Relaxed structures from a DFT study of these cases:
- dicarbonyl(cyclopentadienyl)(ethyl)ruthenium adsorbed on a full inhibitor layer of bis(dimethylamino)dimethylsilane (bound by SiMe2(NMe2)2 + H* → SiC4H12N* + C2H7N; 0.7 per nm²) on methylated amorphous SiO2 (a model of SiOCH), with 2.8 Si-CH3 and 1.4 OH per nm²
- the reaction O-H* + RuCpEt(CO)2 → O-RuEt(CO)2* + CpH (RuCpEt(CO)2 = dicarbonyl(cyclopentadienyl)(ethyl)ruthenium) at a full inhibitor layer of bis(dimethylamino)dimethylsilane (bound by SiMe2(NMe2)2 + H* → SiC4H12N* + C2H7N; 0.7 per nm²) on methylated amorphous SiO2 (a model of SiOCH), with 2.8 Si-CH3 and 1.4 OH per nm²
- the reaction O-H* + RuCpEt(CO)2 → O-Ru(C5H5)(CO)2* + C2H6 (RuCpEt(CO)2 = dicarbonyl(cyclopentadienyl)(ethyl)ruthenium) at a full inhibitor layer of bis(dimethylamino)dimethylsilane (bound by SiMe2(NMe2)2 + H* → SiC4H12N* + C2H7N; 0.7 per nm²) on methylated amorphous SiO2 (a model of SiOCH), with 2.8 Si-CH3 and 1.4 OH per nm²
- the reaction [C4H12NSi]* + RuCpEt(CO)2 → [C4H12NSi]Ru(C5H5)Et(CO)* + CO (RuCpEt(CO)2 = dicarbonyl(cyclopentadienyl)(ethyl)ruthenium) at a full inhibitor layer of bis(dimethylamino)dimethylsilane (bound by SiMe2(NMe2)2 + H* → SiC4H12N* + C2H7N; 0.7 per nm²) on methylated amorphous SiO2 (a model of SiOCH), with 2.8 Si-CH3 and 1.4 OH per nm²
- the reaction RuCpEt(CO)2 → Ru(C5H5)Et(CO)* + CO (RuCpEt(CO)2 = dicarbonyl(cyclopentadienyl)(ethyl)ruthenium) at a full inhibitor layer of bis(dimethylamino)dimethylsilane (bound by SiMe2(NMe2)2 + H* → SiC4H12N* + C2H7N; 0.7 per nm²) on methylated amorphous SiO2 (a model of SiOCH), with 2.8 Si-CH3 and 1.4 OH per nm²

They can include metastable forms and reference structures, such as a clean host or a free molecule. Learned potentials proposed many of the starting structures, and made any amorphous part.

A slab (C17H41NO58RuSi30), relaxed in r2SCAN+rVV10 with the first 34 atoms held:
148
Lattice="12.0481 0 0 -0.1842 12.0409 0 0 0 32.5" pbc="T T F"
H 6.495 8.504 6
H 1.397 2.37 6.221
H 5.891 4.253 6.189
H 11.44 11.547 6.236
O 0.269 11.591 6.618
O 0.771 2.226 6.933
O 8.161 3.645 7.092
H 10.633 4.226 7.212
Si 6.606 3.958 7.436
Si 6.571 8.685 7.449
Si 0.771 0.764 7.654
O 7.192 10.182 7.744
H 2.94 4.14 7.884
Si 9.444 3.98 8.027
O 5.941 2.668 8.148
O 7.549 7.546 8.092
O 5.076 8.57 8.086
O 2.237 0.405 8.21
O 6.488 5.182 8.481
O 9.145 0.083 8.704
O 11.695 0.874 8.784
O 9.067 5.368 8.81
O 3.884 10.753 8.875
O 9.703 2.679 8.951
Si 7.654 6.183 8.968
Si 7.948 10.878 9.001
Si 3.326 0.06 9.347
Si 10.2 1.178 9.301
Si 4.285 9.267 9.312
O 8.806 9.659 9.647
O 2.968 8.441 9.835
O 6.863 11.426 10.101
O 5.329 9.28 10.562
O 2.308 11.819 10.685
Si 3.015 4.304 9.329
O 3.02 5.898 9.467
O 4.474 1.163 9.662
Si 5.366 2.515 9.67
O 4.379 3.743 9.991
O 1.793 3.619 10.148
O 7.299 6.473 10.511
Si 2.85 7.024 10.582
O 6.534 2.63 10.813
O 10.324 1.087 10.904
Si 9.205 9.485 11.213
O 1.41 6.786 11.295
O 11.726 3.259 11.545
O 10.68 10.04 11.482
O 4.135 7.034 11.587
Si 1.298 3.321 11.662
O 9.02 7.971 11.718
Si 7.093 11.466 11.715
Si 10.467 2.329 11.932
O 9.04 3.153 11.876
Si 7.674 7.095 11.947
Si 4.968 8.404 11.919
Si 7.576 2.412 12.041
Si 2.009 0.301 12.13
O 7.931 0.847 12.06
O 8.178 10.353 12.098
O 1.979 1.935 12.191
O 0.316 11.851 12.334
O 6.409 7.968 12.519
O 1.684 4.572 12.653
O 5.867 11.261 12.747
Si 1.155 6.119 12.76
Si 11.439 10.62 12.784
O 3.97 9.248 12.868
O 8.001 5.952 13.012
O 0.296 9.371 13.263
O 2.747 11.625 13.254
O 10.765 1.816 13.421
O 11.697 6.127 13.366
O 7.069 2.752 13.545
H 9.226 3.888 13.734
O 1.928 7.174 13.745
O 10.417 11.242 13.897
Si 3.352 10.288 13.955
Si 1.13 8.488 14.334
Si 5.973 11.236 14.412
Si 10.329 0.702 14.514
O 9.182 4.284 14.614
Si 8.497 5.769 14.554
H 7.07 9.104 14.718
H 8.285 10.376 14.735
O 8.774 0.999 14.827
H 2.805 2.162 14.777
O 6.224 0.718 14.937
Si 7.381 1.856 14.914
H 1.063 2.453 14.884
Si 11.279 6.505 14.936
O 9.687 6.829 14.93
O 2.267 9.498 14.884
O 4.538 10.699 14.945
C 7.279 10.12 15.058
H 6.242 5.389 15.377
O 0.038 7.885 15.364
C 1.962 2.256 15.471
H 6.745 7.064 15.605
C 7.074 6.026 15.68
O 11.186 0.902 15.84
H 11.37 4.215 15.815
H 2.153 3.136 16.107
H 0.823 5.111 16.141
C 11.781 5.181 16.103
H 3.43 7.478 16.093
N 1.815 1.034 16.243
H 7.243 10.126 16.151
H 3.882 0.667 16.329
H 4.166 4.924 16.434
C 7.238 2.762 16.501
H 6.31 3.333 16.557
H 8.074 3.428 16.699
H 7.31 5.827 16.726
H 0.476 10.289 16.825
C 3.094 6.824 16.883
Si 0.297 0.689 16.987
C 3.022 0.743 17.001
H 11.436 5.42 17.113
C 3.501 5.482 17.075
H 5.691 8.196 17.188
H 7.201 2.008 17.292
H 3.665 9.641 17.518
H 2.746 11.832 17.525
C 0.102 10.973 17.589
H 3.251 1.525 17.746
H 5.12 10.568 17.827
H 11.132 10.668 17.845
C 2.206 7.177 17.937
H 11.956 2.907 18.002
H 1.7 8.123 18.054
C 5.353 8.444 18.197
C 4.526 9.717 18.185
C 2.852 4.983 18.25
C 11.931 1.875 18.361
H 0.715 10.849 18.485
H 2.951 3.989 18.658
H 10.936 1.69 18.774
C 2.059 6.028 18.778
H 6.244 8.575 18.812
Ru 4.24 6.719 18.86
H 0.601 1.789 19.18
C 5.852 5.882 19.196
H 4.158 9.974 19.182
O 6.852 5.337 19.378
H 1.448 5.971 19.666
C 4.261 7.484 20.542
O 4.257 7.962 21.589

A slab (C17H41NO58RuSi30), relaxed in r2SCAN+rVV10 with the first 34 atoms held:
148
Lattice="12.0481 0 0 -0.1842 12.0409 0 0 0 32.5" pbc="T T F"
H 6.495 8.504 6
H 1.397 2.37 6.221
H 5.891 4.253 6.189
H 11.44 11.547 6.236
O 0.269 11.591 6.618
O 0.771 2.226 6.933
O 8.161 3.645 7.092
H 10.633 4.226 7.212
Si 6.606 3.958 7.436
Si 6.571 8.685 7.449
Si 0.771 0.764 7.654
O 7.192 10.182 7.744
H 2.94 4.14 7.884
Si 9.444 3.98 8.027
O 5.941 2.668 8.148
O 7.549 7.546 8.092
O 5.076 8.57 8.086
O 2.237 0.405 8.21
O 6.488 5.182 8.481
O 9.145 0.083 8.704
O 11.695 0.874 8.784
O 9.067 5.368 8.81
O 3.884 10.753 8.875
O 9.703 2.679 8.951
Si 7.654 6.183 8.968
Si 7.948 10.878 9.001
Si 3.326 0.06 9.347
Si 10.2 1.178 9.301
Si 4.285 9.267 9.312
O 8.806 9.659 9.647
O 2.968 8.441 9.835
O 6.863 11.426 10.101
O 5.329 9.28 10.562
O 2.308 11.819 10.685
Si 3.015 4.301 9.33
O 3.018 5.896 9.464
O 4.474 1.163 9.662
Si 5.366 2.515 9.669
O 4.38 3.743 9.991
O 1.796 3.61 10.149
O 7.302 6.47 10.513
Si 2.852 7.022 10.579
O 6.536 2.632 10.808
O 10.324 1.088 10.904
Si 9.206 9.485 11.213
O 1.411 6.784 11.29
O 11.729 3.257 11.549
O 10.681 10.038 11.484
O 4.137 7.031 11.582
Si 1.3 3.316 11.665
O 9.019 7.971 11.719
Si 7.092 11.466 11.715
Si 10.467 2.33 11.934
O 9.04 3.153 11.879
Si 7.673 7.096 11.948
Si 4.967 8.402 11.917
Si 7.575 2.413 12.037
Si 2.013 0.296 12.134
O 7.928 0.848 12.058
O 8.18 10.354 12.097
O 1.978 1.931 12.202
O 0.322 11.84 12.342
O 6.407 7.968 12.519
O 1.691 4.569 12.65
O 5.867 11.257 12.746
Si 1.161 6.117 12.755
Si 11.439 10.613 12.79
O 3.969 9.244 12.865
O 7.996 5.959 13.023
O 0.286 9.358 13.275
O 2.757 11.623 13.254
O 10.763 1.814 13.422
O 11.702 6.123 13.357
O 7.059 2.753 13.537
H 9.207 3.891 13.747
O 1.935 7.169 13.74
O 10.414 11.24 13.898
Si 3.355 10.283 13.955
Si 1.137 8.478 14.337
Si 5.974 11.232 14.412
Si 10.315 0.7 14.511
O 9.158 4.287 14.628
Si 8.497 5.782 14.564
H 7.083 9.111 14.706
H 8.291 10.386 14.735
O 8.758 0.998 14.813
O 6.208 0.718 14.93
Si 7.366 1.854 14.904
H 2.877 1.973 14.949
Si 11.292 6.491 14.931
O 9.703 6.825 14.93
O 2.266 9.497 14.879
O 4.542 10.685 14.949
H 1.143 2.322 14.976
C 7.286 10.125 15.056
O 0.054 7.864 15.371
H 6.247 5.45 15.473
C 2.003 2.074 15.601
C 7.105 6.077 15.72
H 6.795 7.123 15.652
O 11.156 0.908 15.847
H 11.379 4.187 15.783
H 4.09 6.986 15.837
H 0.844 5.07 16.088
C 11.802 5.147 16.075
H 7.248 10.121 16.148
N 1.773 0.831 16.32
H 2.186 2.925 16.278
H 3.822 0.407 16.497
C 7.215 2.764 16.489
H 6.288 3.338 16.524
H 8.051 3.429 16.689
C 3.505 6.69 16.694
H 7.387 5.893 16.757
H 0.105 10.15 16.78
H 3.948 4.515 16.877
Si 0.213 0.575 17.017
C 2.931 0.47 17.127
H 11.482 5.375 17.095
C 3.418 5.384 17.235
H 7.162 2.016 17.283
H 2.511 8.604 17.297
C 2.661 7.55 17.467
C -0.152 10.854 17.573
H 2.603 11.535 17.593
H 3.137 1.205 17.924
H 10.858 10.665 17.859
H 11.974 2.797 18.051
H 6.237 4.961 18.27
C 11.906 1.765 18.405
C 2.533 5.421 18.352
O 6.595 8.65 18.426
H 0.469 10.629 18.443
C 2.068 6.767 18.484
C 5.73 7.909 18.606
H 10.905 1.622 18.82
Ru 4.326 6.731 18.843
H 2.238 4.582 18.962
H 0.575 1.641 19.22
H 4.459 3.454 19.187
C 5.782 5.188 19.235
H 1.381 7.124 19.236
C 5.19 3.93 19.846
H 6.572 5.579 19.877
H 5.975 3.188 20.041
C 4.334 7.05 20.662
H 4.691 4.13 20.797
O 4.323 7.24 21.797

A slab (C17H41NO58RuSi30), relaxed in r2SCAN+rVV10 with the first 34 atoms held:
148
Lattice="12.0481 0 0 -0.1842 12.0409 0 0 0 32.5" pbc="T T F"
H 6.495 8.504 6
H 1.397 2.37 6.221
H 5.891 4.253 6.189
H 11.44 11.547 6.236
O 0.269 11.591 6.618
O 0.771 2.226 6.933
O 8.161 3.645 7.092
H 10.633 4.226 7.212
Si 6.606 3.958 7.436
Si 6.571 8.685 7.449
Si 0.771 0.764 7.654
O 7.192 10.182 7.744
H 2.94 4.14 7.884
Si 9.444 3.98 8.027
O 5.941 2.668 8.148
O 7.549 7.546 8.092
O 5.076 8.57 8.086
O 2.237 0.405 8.21
O 6.488 5.182 8.481
O 9.145 0.083 8.704
O 11.695 0.874 8.784
O 9.067 5.368 8.81
O 3.884 10.753 8.875
O 9.703 2.679 8.951
Si 7.654 6.183 8.968
Si 7.948 10.878 9.001
Si 3.326 0.06 9.347
Si 10.2 1.178 9.301
Si 4.285 9.267 9.312
O 8.806 9.659 9.647
O 2.968 8.441 9.835
O 6.863 11.426 10.101
O 5.329 9.28 10.562
O 2.308 11.819 10.685
Si 3.025 4.288 9.321
O 3.052 5.884 9.453
O 4.474 1.16 9.663
Si 5.365 2.513 9.66
O 4.382 3.738 9.996
O 1.81 3.558 10.111
O 7.328 6.376 10.551
Si 2.857 7.015 10.554
O 6.547 2.656 10.764
O 10.361 1.103 10.901
O 1.391 6.757 11.205
Si 9.179 9.473 11.213
O 11.76 3.282 11.546
O 10.662 9.985 11.522
Si 1.327 3.287 11.635
O 4.111 7.046 11.597
O 9.002 7.947 11.648
O 9.069 3.209 11.72
Si 7.101 11.509 11.727
Si 10.467 2.383 11.898
Si 7.632 2.477 11.95
Si 4.986 8.397 11.92
O 7.953 0.898 11.996
Si 7.703 7.035 11.982
Si 1.958 0.262 12.119
O 8.154 10.356 12.1
O 1.951 1.895 12.213
O 0.273 11.793 12.315
O 6.414 7.922 12.504
O 1.798 4.551 12.574
Si 1.182 6.068 12.659
Si 11.397 10.585 12.825
O 5.904 11.366 12.821
O 4.056 9.263 12.924
O 8.106 6.062 13.201
O 2.649 11.543 13.239
O 11.736 5.973 13.271
O 10.705 1.867 13.401
O 7.139 2.875 13.439
O 0.192 9.334 13.416
O 1.925 7.145 13.638
O 10.372 11.261 13.894
H 4.121 5.288 13.996
H 10.014 8.341 14.033
Si 3.303 10.258 13.971
H 8.388 8.988 14.097
H 5.82 5.386 14.431
Si 1.097 8.371 14.358
Si 10.245 0.727 14.45
Si 5.845 11.475 14.483
C 9.086 8.334 14.605
O 8.661 0.944 14.684
Si 8.546 6.572 14.734
H 4.653 7.796 14.727
Si 7.393 1.978 14.796
C 4.807 5.526 14.824
O 6.088 1.004 14.911
Si 11.519 6.064 14.919
O 2.265 9.378 14.88
O 4.402 10.885 14.955
H 1.437 1.871 15.237
O 9.951 5.823 15.186
C 4.54 6.905 15.322
H 8.064 10.646 15.301
O 0.077 7.57 15.352
H 6.775 9.434 15.436
H 3.044 1.184 15.504
C 7.011 10.497 15.497
H 0.024 3.777 15.562
H 1.483 4.785 15.582
H 9.309 8.753 15.588
O 7.38 6.204 15.744
O 11.051 0.98 15.809
C 0.416 4.765 15.814
C 2.101 1.449 15.994
H 4.607 3.599 16.027
C 4.509 4.676 16.011
H 8.662 3.505 16.155
C 7.677 3.04 16.25
H 6.959 3.85 16.342
H 11.335 9.949 16.55
H 6.806 10.815 16.524
N 1.502 0.266 16.591
C 4.025 6.852 16.581
H 2.319 2.239 16.733
H 0.308 4.904 16.893
C 4.036 5.449 17.022
H 3.154 11.371 16.996
Si 11.886 0.306 17.057
H 3.582 7.675 17.124
H 7.672 2.437 17.16
Ru 6.35 6.72 17.427
C 11.089 10.624 17.372
H 10.001 10.636 17.477
C 2.233 11.647 17.513
H 8.406 5.235 17.803
C 7.387 8.136 17.82
H 1.784 10.733 17.906
H 3.666 5.099 17.977
O 8.068 9.007 18.148
H 11.871 2.444 18.292
H 11.49 10.194 18.292
H 2.691 0.248 18.367
C 11.569 1.418 18.517
H 6.319 3.919 18.627
C 7.717 5.595 18.568
H 10.509 1.435 18.78
C 5.427 7.104 18.982
C 6.996 4.469 19.284
H 8.275 6.203 19.281
H 0.077 1.091 19.4
H 7.721 3.742 19.671
O 4.88 7.363 19.962
H 6.415 4.833 20.134

A slab (C12H35NO58RuSi30), relaxed in r2SCAN+rVV10 with the first 34 atoms held:
137
Lattice="12.0481 0 0 -0.1842 12.0409 0 0 0 32.5" pbc="T T F"
H 6.495 8.504 6
H 1.397 2.37 6.221
H 5.891 4.253 6.189
H 11.44 11.547 6.236
O 0.269 11.591 6.618
O 0.771 2.226 6.933
O 8.161 3.645 7.092
H 10.633 4.226 7.212
Si 6.606 3.958 7.436
Si 6.571 8.685 7.449
Si 0.771 0.764 7.654
O 7.192 10.182 7.744
H 2.94 4.14 7.884
Si 9.444 3.98 8.027
O 5.941 2.668 8.148
O 7.549 7.546 8.092
O 5.076 8.57 8.086
O 2.237 0.405 8.21
O 6.488 5.182 8.481
O 9.145 0.083 8.704
O 11.695 0.874 8.784
O 9.067 5.368 8.81
O 3.884 10.753 8.875
O 9.703 2.679 8.951
Si 7.654 6.183 8.968
Si 7.948 10.878 9.001
Si 3.326 0.06 9.347
Si 10.2 1.178 9.301
Si 4.285 9.267 9.312
O 8.806 9.659 9.647
O 2.968 8.441 9.835
O 6.863 11.426 10.101
O 5.329 9.28 10.562
O 2.308 11.819 10.685
Si 3.026 4.285 9.321
O 3.04 5.881 9.452
O 4.472 1.162 9.662
Si 5.366 2.512 9.661
O 4.388 3.742 9.994
O 1.817 3.546 10.112
O 7.319 6.372 10.546
Si 2.86 7.014 10.554
O 6.546 2.64 10.77
O 10.352 1.097 10.903
O 1.397 6.763 11.216
Si 9.188 9.478 11.21
O 11.759 3.27 11.531
O 10.665 9.994 11.539
Si 1.326 3.277 11.633
O 4.126 7.04 11.581
O 9.011 7.944 11.623
O 9.062 3.202 11.718
Si 7.099 11.5 11.728
Si 10.463 2.381 11.894
Si 4.99 8.392 11.922
O 7.944 0.889 12.028
Si 7.626 2.469 11.962
Si 7.704 7.046 11.96
Si 1.97 0.254 12.128
O 8.159 10.352 12.097
O 1.957 1.89 12.218
O 0.283 11.795 12.338
O 6.428 7.93 12.497
O 1.782 4.545 12.573
Si 1.184 6.067 12.666
Si 11.39 10.601 12.848
O 5.906 11.333 12.821
O 4.058 9.234 12.938
O 8.125 6.073 13.178
O 2.67 11.525 13.237
O 11.734 5.972 13.278
O 10.702 1.884 13.403
O 7.139 2.883 13.449
O 0.172 9.345 13.452
O 1.917 7.144 13.652
H 10.093 8.374 13.944
O 10.354 11.294 13.901
H 8.475 9.048 14.031
Si 3.315 10.237 13.982
H 3.854 4.74 14.129
H 4.456 6.385 14.166
H 5.59 5.027 14.286
Si 1.093 8.373 14.373
Si 10.25 0.763 14.473
C 9.17 8.38 14.522
Si 5.857 11.448 14.484
C 4.608 5.391 14.59
Si 8.605 6.638 14.66
O 8.68 1.022 14.761
Si 7.364 2 14.82
O 6.098 0.977 14.899
Si 11.522 6.059 14.925
O 2.265 9.373 14.885
O 4.421 10.858 14.963
H 1.456 1.874 15.185
O 9.941 5.842 15.188
H 8.096 10.661 15.288
O 0.076 7.56 15.366
H 6.843 9.41 15.41
H 3.071 1.207 15.454
H 1.443 4.703 15.534
H 9.404 8.778 15.51
C 7.047 10.479 15.489
H -0.055 3.763 15.589
O 7.413 6.417 15.714
O 11.09 1.004 15.812
C 0.388 4.736 15.813
C 2.129 1.472 15.944
C 4.422 5.384 16.09
H 8.375 3.718 16.223
C 7.48 3.094 16.282
H 6.62 3.758 16.352
H 3.423 5.706 16.384
H 4.601 4.399 16.531
H 11.334 9.987 16.488
H 6.837 10.778 16.522
N 1.546 0.293 16.568
H 2.347 2.276 16.669
H 0.332 4.894 16.893
Ru 5.897 6.639 16.887
Si 11.938 0.322 17.048
H 3.208 11.42 16.985
H 7.536 2.497 17.194
C 4.621 7.868 17.272
C 11.138 10.635 17.345
O 3.812 8.653 17.51
H 10.056 10.654 17.51
C 2.29 11.706 17.501
H 1.857 10.797 17.92
H 11.59 10.171 18.224
H 2.748 0.334 18.334
H 11.939 2.436 18.321
C 11.63 1.408 18.529
C 5.482 6.06 18.55
H 10.572 1.429 18.799
H 0.141 1.063 19.401
O 5.254 5.661 19.608

A slab (C8H31NO56Si30), relaxed in r2SCAN+rVV10 with the first 34 atoms held:
126
Lattice="12.0481 0 0 -0.1842 12.0409 0 0 0 27.5" pbc="T T F"
H 6.495 8.504 6
H 1.397 2.37 6.221
H 5.891 4.253 6.189
H 11.44 11.547 6.235
O 0.269 11.591 6.618
O 0.771 2.226 6.933
O 8.161 3.645 7.092
H 10.633 4.226 7.212
Si 6.606 3.958 7.436
Si 6.571 8.685 7.449
Si 0.771 0.764 7.654
O 7.192 10.182 7.743
H 2.94 4.14 7.884
Si 9.444 3.98 8.027
O 5.941 2.668 8.148
O 7.549 7.546 8.092
O 5.076 8.57 8.086
O 2.237 0.405 8.21
O 6.488 5.182 8.481
O 9.145 0.083 8.704
O 11.695 0.874 8.784
O 9.067 5.368 8.81
O 3.884 10.753 8.875
O 9.703 2.679 8.951
Si 7.654 6.183 8.968
Si 7.948 10.878 9
Si 3.326 0.06 9.347
Si 10.2 1.178 9.301
Si 4.285 9.267 9.312
O 8.806 9.659 9.647
O 2.968 8.441 9.835
O 6.863 11.426 10.101
O 5.329 9.28 10.562
O 2.308 11.819 10.685
Si 3.026 4.286 9.321
O 3.043 5.883 9.45
O 4.472 1.161 9.662
Si 5.365 2.512 9.66
O 4.388 3.742 9.993
O 1.817 3.552 10.115
O 7.321 6.373 10.546
Si 2.862 7.014 10.554
O 6.549 2.637 10.763
O 10.353 1.1 10.904
O 1.399 6.76 11.215
Si 9.188 9.482 11.211
O 11.761 3.274 11.537
O 10.663 10 11.548
Si 1.33 3.282 11.638
O 4.126 7.04 11.583
O 9.011 7.948 11.626
O 9.062 3.204 11.715
Si 7.096 11.503 11.727
Si 10.463 2.385 11.894
Si 4.987 8.392 11.924
O 7.943 0.89 12.033
Si 7.625 2.472 11.959
Si 7.701 7.053 11.956
Si 1.969 0.257 12.127
O 8.157 10.355 12.098
O 1.957 1.892 12.218
O 0.279 11.803 12.341
O 6.429 7.935 12.495
O 1.787 4.547 12.579
Si 1.193 6.069 12.668
O 5.898 11.332 12.812
O 4.051 9.241 12.928
Si 11.384 10.613 12.856
O 8.126 6.077 13.174
O 2.664 11.528 13.239
O 11.743 5.973 13.288
O 10.695 1.893 13.406
O 7.135 2.895 13.44
O 0.164 9.358 13.466
O 1.917 7.156 13.648
O 10.349 11.309 13.91
H 10.099 8.391 13.968
H 8.465 9.031 14.036
Si 3.316 10.239 13.977
Si 1.096 8.382 14.373
Si 10.231 0.778 14.477
C 9.168 8.373 14.532
Si 5.852 11.453 14.473
Si 8.629 6.624 14.639
O 8.666 1.053 14.774
Si 7.336 2.018 14.814
O 6.081 0.982 14.879
Si 11.546 6.064 14.933
O 2.266 9.382 14.889
O 4.418 10.861 14.961
O 9.961 5.847 15.203
H 8.097 10.67 15.247
H 1.477 1.815 15.316
O 0.083 7.57 15.373
H 6.838 9.427 15.418
H 9.381 8.772 15.525
C 7.053 10.494 15.473
H 3.049 1.049 15.57
H 0.017 3.768 15.557
H 1.483 4.763 15.601
O 7.384 6.332 15.649
O 11.066 1.011 15.824
C 0.415 4.749 15.828
C 2.118 1.343 16.063
C 7.391 3.113 16.281
H 8.301 3.717 16.268
H 6.537 3.79 16.295
H 6.867 10.812 16.505
N 1.46 0.172 16.625
H 7.568 6.351 16.59
H 11.244 9.933 16.585
H 2.372 2.099 16.825
H 0.3 4.875 16.907
H 3.07 11.192 17.008
Si 11.849 0.288 17.076
H 7.387 2.513 17.193
C 10.971 10.63 17.38
H 9.878 10.681 17.422
C 2.153 11.479 17.527
H 1.668 10.563 17.869
H 11.913 2.408 18.337
H 11.31 10.207 18.329
H 2.624 0.028 18.413
C 11.561 1.395 18.547
H 10.499 1.46 18.798
H 0.044 1.034 19.431

A slab (C17H41NO58RuSi30), relaxed in r2SCAN+rVV10 with the first 34 atoms held:
148
Lattice="12.0481 0 0 -0.1842 12.0409 0 0 0 32.5" pbc="T T F"
H 6.495 8.504 6
H 1.397 2.37 6.221
H 5.891 4.253 6.189
H 11.44 11.547 6.236
O 0.269 11.591 6.618
O 0.771 2.226 6.933
O 8.161 3.645 7.092
H 10.633 4.226 7.212
Si 6.606 3.958 7.436
Si 6.571 8.685 7.449
Si 0.771 0.764 7.654
O 7.192 10.182 7.744
H 2.94 4.14 7.884
Si 9.444 3.98 8.027
O 5.941 2.668 8.148
O 7.549 7.546 8.092
O 5.076 8.57 8.086
O 2.237 0.405 8.21
O 6.488 5.182 8.481
O 9.145 0.083 8.704
O 11.695 0.874 8.784
O 9.067 5.368 8.81
O 3.884 10.753 8.875
O 9.703 2.679 8.951
Si 7.654 6.183 8.968
Si 7.948 10.878 9.001
Si 3.326 0.06 9.347
Si 10.2 1.178 9.301
Si 4.285 9.267 9.312
O 8.806 9.659 9.647
O 2.968 8.441 9.835
O 6.863 11.426 10.101
O 5.329 9.28 10.562
O 2.308 11.819 10.685
Si 3.027 4.283 9.317
O 3.068 5.881 9.431
O 4.476 1.158 9.663
Si 5.367 2.511 9.663
O 4.382 3.733 9.998
O 1.807 3.556 10.103
O 7.326 6.389 10.547
Si 2.868 7.007 10.536
O 6.542 2.648 10.777
O 10.348 1.1 10.904
O 1.399 6.746 11.172
Si 9.173 9.473 11.216
O 11.755 3.274 11.541
O 10.651 10 11.521
Si 1.324 3.284 11.627
O 4.121 7.032 11.58
O 9.057 3.198 11.73
O 8.999 7.95 11.668
Si 7.088 11.5 11.727
Si 10.459 2.381 11.901
Si 4.981 8.389 11.912
O 7.921 0.891 12.04
Si 7.617 2.475 11.977
Si 7.698 7.033 11.986
Si 1.956 0.26 12.12
O 8.146 10.353 12.103
O 1.947 1.893 12.209
O 0.273 11.79 12.333
O 6.406 7.918 12.511
O 1.805 4.548 12.558
Si 1.193 6.067 12.627
Si 11.37 10.599 12.834
O 5.875 11.318 12.796
O 4.026 9.245 12.901
O 8.089 6.034 13.183
O 11.742 5.972 13.219
O 2.656 11.548 13.241
O 10.7 1.873 13.407
O 0.137 9.336 13.438
O 7.131 2.896 13.465
O 1.915 7.159 13.605
O 10.332 11.283 13.889
Si 3.289 10.242 13.956
H 8.317 8.886 14.147
H 9.975 8.331 14.153
H 5.076 5.279 14.32
Si 1.07 8.363 14.34
Si 10.225 0.749 14.465
Si 5.831 11.446 14.456
O 8.654 1.009 14.738
Si 8.551 6.47 14.731
H 4.7 7.907 14.703
C 9.021 8.255 14.676
O 6.048 0.979 14.846
Si 7.336 1.983 14.821
Si 11.539 6.021 14.868
O 2.236 9.376 14.859
O 4.406 10.826 14.951
O 9.981 5.736 15.115
C 4.604 5.729 15.183
H 8.086 10.649 15.176
O 0.072 7.531 15.332
H 1.526 4.729 15.401
C 4.453 7.129 15.401
H 1.493 1.803 15.452
H 0.06 3.738 15.51
H 6.806 9.462 15.474
C 7.049 10.524 15.46
H 3.046 0.991 15.684
C 0.482 4.724 15.721
H 9.167 8.656 15.68
O 11.056 0.969 15.816
O 7.491 5.97 15.788
C 2.113 1.277 16.179
H 8.191 3.721 16.331
C 4.155 5.039 16.325
C 7.419 2.952 16.364
H 4.141 3.968 16.459
H 6.922 10.9 16.48
H 6.475 3.457 16.562
H 11.148 9.89 16.566
N 1.423 0.093 16.669
C 3.882 7.304 16.699
H 0.46 4.877 16.802
H 2.367 1.986 16.988
Ru 5.885 6.406 16.967
H 3.011 11.074 17.038
Si 11.799 0.232 17.085
H 3.619 8.251 17.146
H 7.625 2.267 17.191
C 3.722 6.018 17.288
C 10.893 10.584 17.37
H 9.801 10.652 17.415
C 2.084 11.341 17.551
H 10.283 4.486 17.671
H 9.082 6.659 17.761
H 10.807 6.983 17.828
C 6.598 7.921 17.767
H 1.576 10.416 17.83
H 11.9 2.355 18.335
H 3.296 5.81 18.257
O 6.965 8.86 18.318
H 11.223 10.143 18.313
C 6.483 5.403 18.428
C 9.979 6.517 18.368
C 11.511 1.355 18.542
H 2.358 11.877 18.475
C 10.228 5.035 18.613
H 10.447 1.461 18.765
H 9.427 4.588 19.204
H 11.162 4.868 19.155
H 9.848 7.064 19.305
H 12.006 0.982 19.443
O 6.727 4.789 19.366
